Relaxed point defects in AgBaYSe3 (Cmcm)

Each is one defect in a periodic cell, named by the atoms that it adds and removes. Nearby atoms may have rearranged, and its site needn't be the most stable one. Unless it was free, the lattice is the bulk crystal's, which may come from another functional.

Se in place of one Ba atom (Ag8Ba7Se25Y8, charge +1, atomic moments summing to 0.7 μB), relaxed in r2SCAN+rVV10:
48
Lattice="-6.3796 -7.0499 0 4.2531 0 10.6803 -10.6327 7.0499 0" pbc="T T T"
Y -12.776 -0.063 0.035
Se -6.357 -1.94 0.434
Se -10.54 -1.843 0.387
Se -2.132 -1.907 0.505
Se -8.52 5.15 0.509
Ba -8.634 -3.546 2.543
Se -6.361 -6.017 2.639
Ba -4.257 -3.539 2.6
Ag -10.716 -0.605 2.624
Ag -6.422 -0.512 2.614
Ag -2.239 -0.385 2.62
Se -8.56 0.975 2.636
Se -4.382 1.135 2.622
Ba -10.543 3.522 2.573
Ag -14.844 -0.558 2.746
Se -12.735 1.088 2.652
Se -6.933 3.288 3.947
Se -2.068 -1.935 4.74
Se -6.365 -1.939 4.791
Se -10.591 -1.91 4.858
Se -8.258 5.008 4.92
Y -4.193 -0.071 5.18
Y -8.543 -0.094 5.296
Y -12.579 0.11 5.325
Y -0.166 0.161 5.315
Se -4.245 -5.17 5.765
Se -10.52 2.004 5.838
Se -2.189 1.988 5.785
Se -6.431 1.969 5.911
Se -0.002 -1.082 7.895
Se -4.196 -1.042 7.87
Ag 2.142 0.438 7.933
Ba -6.348 -3.512 7.974
Ba -2.123 -3.531 7.973
Se -8.51 -1.066 7.983
Ag -10.616 0.519 7.99
Ag -2.084 0.541 7.968
Se -6.343 5.985 7.964
Ba -4.212 3.564 8.09
Ag -6.349 0.279 8.212
Ba -8.521 3.551 8.214
Se -4.239 -5.124 10.09
Se -6.343 1.974 10.116
Se -2.079 1.97 10.113
Se -10.628 1.927 10.171
Y -12.749 -0.007 10.641
Y -4.141 0.027 10.598
Y -0.007 0.036 10.626

Se in place of one Ba atom (Ag8Ba7Se25Y8, charge -1, atomic moments summing to 0.7 μB), loosely relaxed in r2SCAN+rVV10:
48
Lattice="-6.3796 -7.0499 0 4.2531 0 10.6803 -10.6327 7.0499 0" pbc="T T T"
Y -6.33 -6.992 0.003
Se -10.586 -1.898 0.387
Se -6.318 -1.88 0.543
Se -2.07 -1.893 0.499
Se -8.502 5.215 0.46
Se -9.089 0.467 2.462
Ag -2.129 -0.391 2.636
Ag -6.47 -0.229 2.602
Se -4.244 1.148 2.625
Ba -10.459 3.583 2.641
Se -6.345 -5.9 2.656
Ba -4.202 -3.49 2.662
Ba -8.609 -3.411 2.684
Ag -11.555 -1.323 2.681
Ag -14.767 -0.475 2.668
Se -12.664 1.116 2.651
Se -7.62 2.143 3.456
Se -6.352 -1.821 4.744
Se -2.053 -1.904 4.772
Se -8.492 5.21 4.876
Se -10.582 -1.877 4.973
Y -12.717 0.018 5.346
Y 0.046 0.043 5.307
Y -8.483 0.122 5.304
Y -4.172 0.051 5.252
Se -4.217 -5.055 5.842
Se -2.073 1.979 5.826
Se -10.618 2.004 5.861
Se -6.16 2.016 6.008
Se -4.187 -1.155 7.88
Ba -6.38 -3.515 7.974
Ba -2.065 -3.53 7.983
Se 0.031 -1.068 7.999
Se -8.458 -1.027 7.968
Ag -6.293 0.425 8.023
Ag -10.585 0.514 8.005
Ag -2.104 0.49 7.96
Ag 2.142 0.511 7.994
Ba -8.446 3.572 8.005
Se -6.352 6.029 8.017
Ba -4.18 3.604 8.07
Se -4.217 -5.056 10.138
Se -2.107 1.92 10.128
Se -10.576 2.002 10.148
Se -6.324 1.967 10.111
Y -4.174 -0.036 10.452
Y -8.468 0.017 10.655
Y 0.055 0.053 10.666

Se in place of one Ba atom (Ag8Ba7Se25Y8, charge -3, atomic moments summing to 0.7 μB), loosely relaxed in r2SCAN+rVV10:
48
Lattice="-6.3796 -7.0499 0 4.2531 0 10.6803 -10.6327 7.0499 0" pbc="T T T"
Y -4.289 0.017 0.013
Y -8.435 0.061 0.016
Y -12.722 -0.363 0.317
Se -8.799 5.117 0.349
Se -10.31 -1.947 0.371
Se -6.349 -1.958 0.501
Se -2.167 -1.92 0.5
Se -6.4 -5.98 2.629
Ag -2.225 -0.415 2.644
Ba -8.628 -3.559 2.679
Ba -4.277 -3.496 2.652
Ag -14.94 -0.559 2.661
Ag -10.519 -0.571 2.688
Ag -6.395 -0.535 2.677
Se -8.459 1.048 2.713
Se -4.351 1.112 2.665
Se -12.751 1.287 2.671
Ba -10.478 3.505 2.661
Se -6.347 4.893 2.675
Se -2.16 -1.93 4.784
Se -6.345 -1.96 4.856
Se -10.321 -1.954 5.016
Y -12.744 -0.376 5.022
Se -8.796 5.095 4.962
Y -4.271 0.02 5.327
Y -0.05 0.016 5.344
Y -8.44 0.039 5.411
Se -4.25 -5.187 5.788
Se -10.646 1.837 5.85
Se -6.342 1.949 5.935
Se -2.152 1.941 5.857
Ba -2.123 -3.634 7.877
Se -6.435 5.918 7.872
Ba -6.356 -3.524 7.963
Se -4.183 -1.125 7.98
Se -0.042 -1.149 8.031
Ag -10.635 0.37 8.012
Ag -6.311 0.429 8.04
Ag 2.07 0.412 7.952
Ag -2.103 0.483 8.017
Ba -8.524 3.425 8.099
Ba -4.269 3.526 8.054
Se -8.464 -1.116 8.156
Se -4.281 -5.123 10.082
Se -2.078 1.976 10.131
Se -6.4 1.839 10.23
Se -10.645 1.861 10.161
Y -2.18 -7.038 10.576

Se in place of one Y atom (Ag8Ba8Se25Y7, charge +1), relaxed in r2SCAN+rVV10:
48
Lattice="-6.3796 -7.0499 0 4.2531 0 10.6803 -10.6327 7.0499 0" pbc="T T T"
Y -12.725 -0.008 0.007
Se -2.01 -1.862 0.408
Se -10.636 -1.949 0.523
Se -6.364 -1.935 0.51
Se -8.632 5.228 0.459
Se -6.393 -6.083 2.529
Se -4.262 1.083 2.649
Ba -4.282 -3.559 2.705
Ba -8.495 -3.544 2.654
Ag -14.793 -0.495 2.706
Ag -10.618 -0.483 2.682
Ag -6.402 -0.46 2.658
Ag -2.225 -0.543 2.666
Se -12.727 1.11 2.68
Se -8.511 1.108 2.663
Ba -6.362 3.519 2.741
Ba -10.616 3.566 2.664
Se -2.139 -1.975 4.815
Se -6.394 -1.935 4.809
Se -10.648 -1.908 4.87
Se -8.454 5.124 4.866
Y -0.017 -0.064 5.331
Y -8.5 0.014 5.339
Y -4.252 -0.014 5.332
Y -12.733 0.059 5.34
Se -4.297 -5.126 5.807
Se -2.101 1.905 5.8
Se -6.358 1.935 5.862
Se -10.613 1.973 5.852
Ba -6.396 -3.517 7.927
Ba -2.131 -3.565 8.004
Se -8.489 -1.082 8.02
Se -4.241 -1.109 8.009
Se -0.023 -1.111 7.991
Ag -10.525 0.545 8.003
Ag -6.349 0.46 8.013
Ag -2.133 0.48 7.987
Ag 2.04 0.496 7.967
Ba -4.251 3.546 8.018
Ba -8.473 3.558 7.965
Se -6.359 6.083 8.14
Se -2.114 1.946 10.146
Se -4.116 -5.232 10.214
Se -6.388 1.933 10.161
Se -10.751 1.854 10.264
Se -12.754 0.003 10.677
Y -4.248 -0.001 10.677
Y -0.027 0.001 10.665

Se in place of one Y atom (Ag8Ba8Se25Y7, charge -1), loosely relaxed in r2SCAN+rVV10:
48
Lattice="-6.3796 -7.0499 0 4.2531 0 10.6803 -10.6327 7.0499 0" pbc="T T T"
Se -2.304 -2.033 0.426
Se -10.653 -1.87 0.493
Se -6.402 -1.905 0.498
Se -8.3 5.055 0.456
Se -10.675 6.213 0.882
Ba -8.531 -3.515 2.533
Ag -2.24 -0.477 2.592
Ag -14.812 -0.421 2.59
Se -6.407 -5.962 2.718
Ba -4.278 -3.557 2.652
Ag -6.399 -0.465 2.659
Ag -10.622 -0.434 2.657
Se -12.74 1.117 2.698
Se -8.491 1.11 2.654
Se -4.284 1.104 2.655
Ba -10.623 3.506 2.705
Ba -6.355 3.545 2.692
Se -6.399 -1.959 4.783
Se -2.144 -1.954 4.761
Se -10.606 -1.945 4.782
Se -8.516 5.121 4.755
Y -8.518 -0.003 5.331
Y -4.25 -0.041 5.32
Y -12.75 -0.023 5.423
Y -0.006 -0.047 5.385
Se -6.356 1.906 5.814
Se -2.135 1.908 5.791
Se -4.278 -5.17 5.871
Se -10.631 1.906 5.879
Ba -6.408 -3.512 7.943
Ba -8.473 3.561 7.884
Ba -4.255 3.588 7.923
Se -4.226 -1.127 7.983
Se -0.059 -1.138 8.004
Se -8.487 -1.039 7.994
Ag -6.323 0.472 7.997
Ag -2.133 0.485 7.97
Se -6.373 5.957 8
Ag 2.122 0.404 8.09
Ag -10.669 0.472 8.133
Ba -2.139 -3.7 8.244
Se -4.493 -5.015 10.115
Se -6.299 1.995 10.121
Se -2.188 1.968 10.113
Se -10.385 2.115 10.149
Y -4.265 0.024 10.642
Y -0.046 0.107 10.615
Y -8.469 0.152 10.645

Se in place of one Y atom (Ag8Ba8Se25Y7, charge -3), loosely relaxed in r2SCAN+rVV10:
48
Lattice="-6.3796 -7.0499 0 4.2531 0 10.6803 -10.6327 7.0499 0" pbc="T T T"
Se -10.709 -1.897 0.5
Se -2.222 -1.922 0.536
Se -6.48 -1.929 0.558
Se -8.261 4.825 0.622
Ba -10.665 3.625 2.426
Ag -15 -0.456 2.532
Ba -8.537 -3.587 2.557
Ag -10.676 -0.462 2.659
Ag -6.453 -0.463 2.698
Ag -2.043 -0.421 2.66
Se -4.28 1.027 2.696
Se -12.801 1.08 2.682
Se -8.561 1.111 2.672
Ba -6.353 3.497 2.714
Se -6.382 -5.858 2.791
Ba -4.246 -3.487 2.908
Se -8.601 5.095 4.727
Se -10.611 -1.981 4.775
Se -6.44 -1.938 4.85
Se -2.116 -1.914 4.844
Y -12.838 -0.062 5.33
Y -8.569 -0.032 5.318
Y -0.007 0.015 5.315
Y -4.245 -0.027 5.36
Se -10.695 1.918 5.818
Se -6.387 1.875 5.843
Se -2.195 1.927 5.897
Se -4.233 -5.174 5.989
Ag -10.673 0.305 7.802
Ba -8.524 3.495 7.815
Se -6.426 5.734 7.8
Ba -6.435 -3.586 8.021
Se -4.244 -1.203 8.003
Se -0.034 -1.151 7.999
Se -8.503 -1.11 7.994
Ag -6.324 0.392 7.99
Ag -2.139 0.396 8.012
Ba -4.274 3.498 8.128
Ag 2.216 0.318 8.198
Ba -2.095 -3.74 8.349
Se -4.557 -5.038 10.143
Se -11.545 0.816 10.137
Se -6.423 1.877 10.122
Se -2.189 1.841 10.164
Se -10.137 2.752 10.496
Y -4.334 -0.037 10.676
Y 0.012 -0.041 10.671
Y -8.803 0.063 10.658

Se in place of one Y atom (Ag8Ba8Se25Y7, charge -5), loosely relaxed in r2SCAN+rVV10:
48
Lattice="-6.3796 -7.0499 0 4.2531 0 10.6803 -10.6327 7.0499 0" pbc="T T T"
Y -12.706 0.05 0.014
Se -6.281 -1.847 0.402
Se -2.329 -2.18 0.585
Se -8.047 4.826 0.585
Se -10.585 -1.721 0.65
Ba -8.351 -3.746 1.989
Ba -10.602 3.639 2.447
Ag -14.896 -0.458 2.499
Ag -6.372 -0.321 2.473
Ba -4.237 -3.578 2.591
Ag -1.961 -0.517 2.58
Se -4.143 1.06 2.638
Se -12.722 1.118 2.736
Se -8.425 1.261 2.675
Ag -10.522 -0.302 2.756
Ba -6.155 3.556 2.773
Se -6.28 -5.945 2.976
Se -6.375 -1.851 4.561
Se -10.448 -1.958 4.77
Se -2.093 -2.012 4.796
Se -8.42 5.076 4.751
Y -4.188 -0.094 5.281
Y -8.523 0.082 5.337
Y 0.087 -0.151 5.377
Y -12.616 -0.031 5.421
Se -2.176 1.814 5.735
Se -6.269 1.9 5.837
Se -4.146 -5.231 5.937
Se -10.594 1.885 5.977
Ba -6.557 -3.396 7.306
Se -6.206 5.76 7.839
Se -4.19 -1.153 7.944
Se 0.006 -1.193 8.025
Se -8.553 -0.94 7.977
Ag -6.304 0.387 7.994
Ag -2.052 0.458 7.951
Ba -8.459 3.507 7.986
Ba -4.146 3.513 8.009
Ag 2.235 0.29 8.086
Ba -2.223 -3.886 8.412
Se -5.373 -4.242 9.782
Se -2.208 1.867 10.105
Se -10.299 1.965 10.099
Se -6.27 1.959 10.095
Ag -11.622 -0.343 10.3
Se -3.186 -6.147 10.505
Y 0.342 0.16 10.559
Y -4.216 0.026 10.654

Se in place of one Y atom (Ag8Ba8Se25Y7, charge -2, atomic moments summing to 0.7 μB), loosely relaxed in r2SCAN+rVV10:
48
Lattice="-6.3796 -7.0499 0 4.2531 0 10.6803 -10.6327 7.0499 0" pbc="T T T"
Y -12.962 0.022 0.015
Se -2.297 -2.026 0.499
Se -10.697 -1.902 0.52
Se -6.47 -1.955 0.562
Se -8.23 4.819 0.639
Ba -10.641 3.622 2.432
Ag -14.97 -0.456 2.522
Ba -8.547 -3.598 2.579
Ag -2.075 -0.486 2.614
Se -6.41 -5.929 2.746
Ag -10.683 -0.459 2.674
Ag -6.459 -0.477 2.698
Se -4.277 0.998 2.683
Se -12.795 1.108 2.689
Se -8.557 1.107 2.677
Ba -6.333 3.48 2.745
Ba -4.292 -3.526 2.896
Se -8.56 5.123 4.744
Se -10.621 -1.947 4.814
Se -2.123 -1.941 4.818
Se -6.446 -1.942 4.856
Y -12.829 -0.018 5.33
Y -8.545 -0.018 5.314
Y -0.022 0.006 5.318
Y -4.237 -0.048 5.352
Se -10.672 1.94 5.849
Se -6.36 1.883 5.84
Se -2.193 1.923 5.879
Se -4.258 -5.163 5.968
Ag -10.681 0.351 7.845
Ba -8.462 3.555 7.756
Se -6.41 5.864 7.895
Ba -6.443 -3.569 8.024
Se -4.252 -1.196 8.005
Se -0.051 -1.163 7.987
Se -8.512 -1.071 8.012
Ag -6.324 0.413 7.992
Ag -2.147 0.402 7.999
Ba -4.271 3.515 8.124
Ag 2.138 0.353 8.172
Ba -2.139 -3.716 8.337
Se -6.394 1.885 10.131
Se -4.564 -5.051 10.155
Se -11.575 0.783 10.215
Se -2.197 1.844 10.152
Se -10.089 2.697 10.372
Y -4.323 -0.04 10.678
Y -0.031 -0.03 10.654

Se in place of one Y atom (Ag8Ba8Se25Y7, charge -4, atomic moments summing to 0.6 μB), loosely relaxed in r2SCAN+rVV10:
48
Lattice="-6.3796 -7.0499 0 4.2531 0 10.6803 -10.6327 7.0499 0" pbc="T T T"
Se -6.326 -1.878 0.506
Se -8.149 4.915 0.549
Se -2.307 -2.209 0.609
Se -10.596 -1.727 0.563
Ba -8.428 -3.537 2.539
Ag -14.933 -0.423 2.487
Ba -10.616 3.615 2.487
Ba -4.258 -3.572 2.625
Ag -2.003 -0.527 2.585
Ag -6.344 -0.38 2.612
Ag -10.558 -0.299 2.695
Se -12.741 1.128 2.686
Se -4.153 1.063 2.664
Se -8.421 1.213 2.662
Ba -6.214 3.552 2.668
Se -6.348 -5.931 2.829
Se -10.479 -1.946 4.715
Se -6.356 -1.896 4.736
Se -8.454 5.098 4.699
Se -2.093 -1.983 4.808
Y -4.165 -0.061 5.298
Y 0.066 -0.085 5.311
Y -12.66 0.001 5.335
Y -8.514 0.063 5.342
Se -6.272 1.894 5.818
Se -2.123 1.886 5.799
Se -4.188 -5.173 5.942
Se -10.609 1.863 5.935
Ba -6.487 -3.427 7.658
Se -6.227 5.684 7.697
Ag 2.209 0.15 7.89
Ba -8.468 3.468 7.925
Se -0.021 -1.219 8
Se -4.169 -1.138 7.973
Se -8.558 -0.959 7.968
Ag -6.311 0.39 7.983
Ag -2.041 0.441 7.968
Ba -4.147 3.483 8.024
Ba -2.172 -3.857 8.378
Ag -11.526 -0.267 9.869
Se -2.089 1.89 10.108
Se -10.313 2.022 10.099
Se -6.249 1.954 10.091
Se -3.274 -6.279 10.241
Se -5.045 -4.268 10.168
Y 0.36 0.079 10.588
Y -4.166 0.031 10.66
Y -8.465 0.074 10.661

Ag in place of one Se atom (Ag9Ba8Se23Y8, charge +1), relaxed in r2SCAN+rVV10:
48
Lattice="-6.3796 -7.0499 0 4.2531 0 10.6803 -10.6327 7.0499 0" pbc="T T T"
Y -6.346 -7.027 0.033
Y -12.788 0.013 0.019
Y -8.611 0.098 0.009
Y -4.115 0.158 0.02
Ag -6.332 -2.257 0.205
Se -10.637 -1.917 0.526
Se -2.137 -1.883 0.533
Se -8.513 5.13 0.53
Ag -6.388 -0.697 2.372
Se -6.376 -5.934 2.711
Ag -14.9 -0.463 2.693
Ag -10.626 -0.478 2.697
Ag -2.121 -0.429 2.686
Se -8.444 1.019 2.678
Se -4.329 1.012 2.714
Se -12.751 1.072 2.688
Ba -10.604 3.499 2.668
Ba -6.387 3.52 2.675
Ba -8.583 -3.574 2.763
Ba -4.2 -3.54 2.768
Se -10.639 -1.962 4.846
Se -6.36 -1.926 4.755
Se -2.107 -1.935 4.82
Se -8.519 5.097 4.842
Y -12.75 -0.058 5.341
Y -8.476 -0.032 5.344
Y -4.26 -0.022 5.387
Y -0.005 -0.022 5.368
Se -10.59 1.884 5.816
Se -4.271 -5.168 5.858
Se -6.369 1.906 5.881
Se -2.136 1.904 5.883
Ba -2.107 -3.601 7.699
Ba -6.412 -3.516 7.986
Se -8.505 -1.075 8.03
Ag -6.33 0.433 8.027
Ag -10.625 0.501 8.033
Ag -2.143 0.455 8.048
Ba -8.502 3.531 7.999
Ba -4.254 3.542 7.999
Se -6.379 5.989 8.039
Se -4.217 -1.159 8.101
Se -0.025 -1.102 8.122
Ag 2.104 0.476 8.063
Se -4.155 -4.992 10.174
Se -2.112 1.927 10.189
Se -10.663 2.005 10.178
Se -6.406 1.957 10.16

Ag in place of one Se atom (Ag9Ba8Se23Y8, charge -1), loosely relaxed in r2SCAN+rVV10:
48
Lattice="-6.3796 -7.0499 0 4.2531 0 10.6803 -10.6327 7.0499 0" pbc="T T T"
Y -12.803 -0.024 0.002
Y -4.229 0.012 0.004
Se -10.644 -1.896 0.506
Se -6.383 -1.874 0.505
Se -2.179 -1.926 0.472
Se -8.44 5.055 0.491
Ag -6.342 -5.442 2.67
Ba -8.58 -3.362 2.668
Ba -4.156 -3.322 2.669
Ag -1.409 -0.642 2.668
Ag -10.771 -0.396 2.664
Ag -6.28 -0.389 2.668
Se -12.999 0.984 2.665
Se -8.505 1.04 2.667
Se -4.059 1.017 2.668
Ba -10.692 3.374 2.674
Ba -6.356 3.496 2.671
Ag -9.165 6.379 2.671
Se -10.642 -1.898 4.823
Se -6.382 -1.869 4.832
Se -8.436 5.053 4.845
Se -2.175 -1.928 4.867
Y -12.804 -0.025 5.322
Y -8.493 0 5.348
Y -4.231 0.014 5.334
Y 0.01 -0.053 5.357
Se -4.28 -5.131 5.838
Se -10.657 1.928 5.855
Se -6.371 1.944 5.866
Se -2.087 1.938 5.85
Ba -6.371 -3.54 7.99
Ba -2.125 -3.544 8.012
Se -8.505 -1.106 8
Se -4.243 -1.09 8.013
Se 0.013 -1.114 8.006
Ag -6.378 0.448 8.007
Ag -10.624 0.46 8.005
Ag -2.094 0.457 8.002
Ag 2.134 0.466 8.005
Ba -8.512 3.511 8.001
Ba -4.246 3.504 8.016
Se -6.375 5.938 8.008
Se -4.215 -5.121 10.162
Se -10.662 1.908 10.179
Se -6.395 1.923 10.16
Se -2.108 1.938 10.152
Y -4.236 -0.001 10.666
Y -6.363 6.984 10.658

Ag in place of one Se atom (Ag9Ba8Se23Y8, charge -3), loosely relaxed in r2SCAN+rVV10:
48
Lattice="-6.3796 -7.0499 0 4.2531 0 10.6803 -10.6327 7.0499 0" pbc="T T T"
Y -12.767 -0.009 0.014
Y 0.026 -0.008 0.17
Se -10.624 -1.908 0.495
Se -6.37 -1.922 0.486
Se -2.151 -1.936 0.51
Se -8.409 5.055 0.489
Ba -4.173 -3.518 2.643
Ag -6.438 -0.468 2.642
Ag -2.081 -0.317 2.639
Se -4.343 1.098 2.641
Ag -6.414 -5.66 2.669
Ba -8.591 -3.499 2.654
Ag -15.12 -0.445 2.672
Ag -10.651 -0.439 2.665
Se -12.759 1.064 2.68
Se -8.526 1.128 2.658
Ba -10.629 3.617 2.671
Ba -6.366 3.578 2.661
Se -10.629 -1.911 4.834
Se -6.384 -1.917 4.806
Se -2.165 -1.921 4.78
Se -8.405 5.053 4.86
Y 0.021 -0.011 5.17
Y -12.764 -0.02 5.347
Y -8.486 -0.002 5.33
Y -4.244 -0.001 5.288
Se -4.235 -5.105 5.838
Se -10.628 1.942 5.873
Se -6.366 1.937 5.87
Se -2.135 1.949 5.869
Se 0.005 -1.108 7.934
Ba -6.379 -3.588 7.973
Ba -2.122 -3.55 7.998
Se -8.482 -1.116 7.996
Se -4.255 -1.123 7.991
Ag -6.367 0.439 8
Ag -2.123 0.42 7.981
Ag 2.127 0.435 7.982
Ag -10.582 0.463 8.03
Ba -8.497 3.539 7.989
Ba -4.247 3.507 8.025
Se -6.348 5.978 8.075
Se -4.242 -5.094 10.107
Se -6.363 1.933 10.139
Se -2.11 1.928 10.121
Se -10.605 1.93 10.182
Y -4.228 -0.008 10.664
Y 0.028 -0.007 10.67

Ag in place of one Se atom (Ag9Ba8Se23Y8, charge -2, atomic moments summing to 0.6 μB), loosely relaxed in r2SCAN+rVV10:
48
Lattice="-6.3796 -7.0499 0 4.2531 0 10.6803 -10.6327 7.0499 0" pbc="T T T"
Y -12.773 -0.004 0.011
Y 0.015 -0.023 0.088
Se -10.634 -1.907 0.504
Se -6.379 -1.911 0.491
Se -2.156 -1.938 0.494
Se -8.447 5.076 0.508
Ba -8.579 -3.472 2.65
Ba -4.175 -3.464 2.646
Ag -6.391 -0.438 2.644
Se -4.243 1.069 2.642
Ag -6.387 -5.637 2.662
Ag -15.117 -0.456 2.669
Ag -10.669 -0.421 2.664
Ag -1.977 -0.399 2.655
Se -12.804 1.063 2.676
Se -8.517 1.109 2.66
Ba -6.363 3.543 2.659
Ba -10.653 3.578 2.672
Se -10.631 -1.91 4.823
Se -6.383 -1.907 4.803
Se -2.161 -1.938 4.816
Se -8.436 5.077 4.826
Y 0.007 -0.021 5.248
Y -12.767 -0.012 5.336
Y -8.485 -0.003 5.333
Y -4.244 -0.008 5.302
Se -4.252 -5.113 5.841
Se -2.115 1.948 5.849
Se -10.632 1.941 5.869
Se -6.366 1.937 5.862
Se 0.005 -1.113 7.949
Ba -6.374 -3.566 7.983
Ba -2.125 -3.546 8
Se -8.493 -1.114 8.001
Se -4.252 -1.107 7.994
Ag -6.374 0.446 8.001
Ag -2.113 0.436 7.979
Ag 2.123 0.449 7.991
Ag -10.595 0.463 8.02
Ba -8.497 3.528 7.992
Ba -4.253 3.503 8.007
Se -6.361 5.969 8.049
Se -4.235 -5.112 10.139
Se -6.374 1.937 10.144
Se -2.114 1.932 10.124
Se -10.627 1.93 10.175
Y -4.234 -0.003 10.665
Y 0.017 -0.014 10.663

Ag in place of one Ba atom (Ag9Ba7Se24Y8, charge -1), loosely relaxed in r2SCAN+rVV10:
48
Lattice="-6.3796 -7.0499 0 4.2531 0 10.6803 -10.6327 7.0499 0" pbc="T T T"
Y -6.412 -6.991 0.024
Y -8.484 -0.075 0.002
Y -4.214 -0.055 0.051
Y -12.668 0.015 0.052
Se -6.368 -1.984 0.516
Se -10.6 -1.909 0.494
Se -8.53 5.284 0.501
Se -2.08 -1.941 0.568
Ag -7.71 2.968 1.076
Se -6.415 -5.936 2.694
Ba -8.69 -3.544 2.694
Ba -4.265 -3.532 2.704
Ag -10.642 -0.486 2.677
Ag -6.433 -0.544 2.672
Ag -14.866 -0.428 2.736
Ag -2.227 -0.414 2.697
Se -12.726 1.131 2.701
Se -8.465 1.094 2.699
Se -4.376 1.092 2.655
Ba -10.564 3.564 2.839
Se -6.393 -1.953 4.847
Se -2.125 -1.912 4.842
Se -10.567 -1.867 4.883
Se -8.524 5.166 4.887
Y -12.73 -0.059 5.326
Y -4.294 0.022 5.31
Y -8.475 0.022 5.386
Y 0.028 0.012 5.352
Se -2.134 1.951 5.828
Se -4.221 -5.104 5.872
Se -10.618 1.947 5.904
Se -6.361 1.945 5.891
Ag -2.143 0.351 7.861
Ba -4.234 3.536 7.934
Ba -6.364 -3.537 7.964
Ba -2.108 -3.548 8.018
Se -4.26 -1.139 7.997
Se 0.023 -1.116 8.037
Ag -6.34 0.496 8.034
Ag 2.127 0.464 8.018
Ba -8.468 3.518 8.02
Se -6.366 5.977 8.038
Se -8.467 -1.083 8.059
Ag -10.598 0.46 8.053
Se -1.989 1.844 9.987
Se -4.264 -5.112 10.171
Se -10.594 1.942 10.194
Se -6.284 1.962 10.198

Ba in place of one Se atom (Ag8Ba9Se23Y8, charge +2), relaxed in r2SCAN+rVV10:
48
Lattice="-6.3796 -7.0499 0 4.2531 0 10.6803 -10.6327 7.0499 0" pbc="T T T"
Y -10.627 6.985 0.02
Y -12.725 -0.043 0.067
Y -8.613 0.26 0.14
Y -4.156 0.315 0.128
Se -2.272 -1.875 0.537
Se -8.515 5.124 0.55
Se -10.513 -1.899 0.593
Ag -6.365 -0.794 2.188
Ag -2.135 -0.307 2.592
Ba -10.62 3.484 2.645
Se -6.382 -5.868 2.658
Ag -14.946 -0.449 2.701
Se -12.76 1.042 2.716
Ba -6.382 3.554 2.707
Ag -10.592 -0.453 2.761
Se -8.42 1.074 2.781
Se -4.343 1.089 2.811
Ba -4.158 -3.526 2.908
Ba -8.602 -3.537 2.996
Se -2.114 -1.837 4.703
Se -6.314 -1.872 4.812
Se -8.575 5.087 4.842
Se -10.638 -1.953 4.913
Y -12.775 -0.144 5.326
Y -0.045 -0.013 5.348
Y -8.419 -0.028 5.395
Y -4.272 0.037 5.444
Se -4.353 -5.233 5.812
Se -10.55 1.83 5.769
Se -6.35 1.924 5.97
Se -2.119 1.912 5.957
Ba -2.131 -3.651 7.17
Ba -6.397 -3.469 7.986
Ag 2.06 0.408 8.021
Ag -10.658 0.485 7.997
Ba -8.513 3.508 8.007
Se -6.407 5.97 8.036
Se -8.488 -1.048 8.078
Ag -6.276 0.417 8.098
Ag -2.114 0.492 8.136
Ba -4.25 3.576 8.052
Se -4.137 -1.174 8.22
Se -0.08 -1.15 8.171
Se -4.171 -5.046 10.106
Se -10.605 1.895 10.194
Se -6.442 2 10.194
Se -2.107 2.034 10.221
Ba -2.038 -2.782 10.363

Ba in place of one Se atom (Ag8Ba9Se23Y8, charge +4), loosely relaxed in r2SCAN+rVV10:
48
Lattice="-6.3796 -7.0499 0 4.2531 0 10.6803 -10.6327 7.0499 0" pbc="T T T"
Y -16.926 0.017 0.006
Y -12.833 -0.015 0.016
Y -8.926 0.284 0.002
Y -3.792 0.558 0.022
Se -10.593 -1.96 0.519
Se -2.378 -1.825 0.524
Se -8.538 5.115 0.511
Ag -2.014 -0.38 2.623
Ba -10.647 3.525 2.642
Se -6.351 -5.847 2.668
Ag -10.688 -0.601 2.721
Ag -14.936 -0.459 2.671
Se -12.737 1.003 2.672
Se -8.578 0.998 2.67
Se -4.245 1.052 2.729
Ba -6.437 3.506 2.687
Ag -6.405 -0.311 2.817
Ba -4.035 -3.653 3.005
Ba -8.636 -3.585 3.046
Se -6.317 -1.98 4.743
Se -2.08 -1.843 4.77
Se -8.579 5.102 4.815
Se -10.689 -1.998 4.906
Y -12.784 -0.121 5.322
Y -0.004 0.018 5.35
Y -8.53 -0.066 5.389
Y -4.22 0.005 5.451
Se -10.588 1.832 5.728
Se -6.378 1.855 5.847
Se -4.305 -5.182 5.854
Se -2.129 1.936 5.934
Ba -2.073 -3.62 7.336
Ba -8.536 3.568 7.867
Ba -6.399 -3.478 7.985
Se -8.527 -1.087 8.044
Ag -6.367 0.425 7.997
Ag -10.631 0.52 7.987
Ba -4.289 3.555 7.999
Se -6.381 5.996 8.048
Ag -2.147 0.513 8.054
Ag 2.177 0.504 8.054
Se -4.175 -1.152 8.199
Se -0.009 -1.013 8.206
Se -3.916 -4.778 10.072
Se -10.668 2.04 10.132
Se -6.587 2.062 10.092
Se -2.136 1.623 10.394
Ba -1.841 -2.332 10.611
